Relaxed crystal structures

Sc3BC3 (P4/mmm), relaxed in r2SCAN:
{"group": "P4/mmm", "cell": {"a": 3.339, "c": 7.74}, "sites": [["Sc", "1a", 0, 0, 0], ["Sc", "2h", 0.5, 0.5, 0.2806], ["B", "1b", 0, 0, 0.5], ["C", "1c", 0.5, 0.5, 0], ["C", "2g", 0, 0, 0.3123]]}

Sc3BC3 (C2/m), relaxed in r2SCAN:
{"group": "C2/m", "cell": {"a": 4.741, "b": 4.732, "c": 7.701, "beta": 94.26}, "sites": [["Sc", "2a", 0, 0, 0], ["Sc", "4i", 0.5295, 0, 0.2825], ["B", "2c", 0, 0, 0.5], ["C", "2b", 0, 0.5, 0], ["C", "4i", 0.0393, 0, 0.3153]]}

Sc5C (R-3m), relaxed in r2SCAN:
{"group": "R-3m", "cell": {"a": 3.326, "c": 40.743}, "sites": [["Sc", "3a", 0, 0, 0], ["Sc", "6c", 0, 0, 0.1967], ["Sc", "6c", 0, 0, 0.3985], ["C", "3b", 0, 0, 0.5]]}

Sc5C (C2/m), relaxed in r2SCAN:
{"group": "C2/m", "cell": {"a": 11.179, "b": 3.383, "c": 8.107, "beta": 122.26}, "sites": [["Sc", "4i", 0.2014, 0, 0.2966], ["Sc", "4i", 0.4111, 0, 0.093], ["Sc", "2c", 0, 0, 0.5], ["C", "2a", 0, 0, 0]]}

Sc5ZrC4 (C2/m), relaxed in r2SCAN:
{"group": "C2/m", "cell": {"a": 5.719, "b": 10.152, "c": 5.722, "beta": 108.82}, "sites": [["Zr", "2b", 0, 0.5, 0], ["Sc", "2c", 0, 0, 0.5], ["Sc", "4g", 0, 0.1858, 0], ["Sc", "4h", 0, 0.3134, 0.5], ["C", "8j", 0.2465, 0.3397, 0.2486]]}

Sc3AlC (Pm-3m), relaxed in PBEsol:
{"group": "Pm-3m", "cell": {"a": 4.467}, "sites": [["Sc", "3c", 0, 0.5, 0.5], ["Al", "1a", 0, 0, 0], ["C", "1b", 0.5, 0.5, 0.5]]}
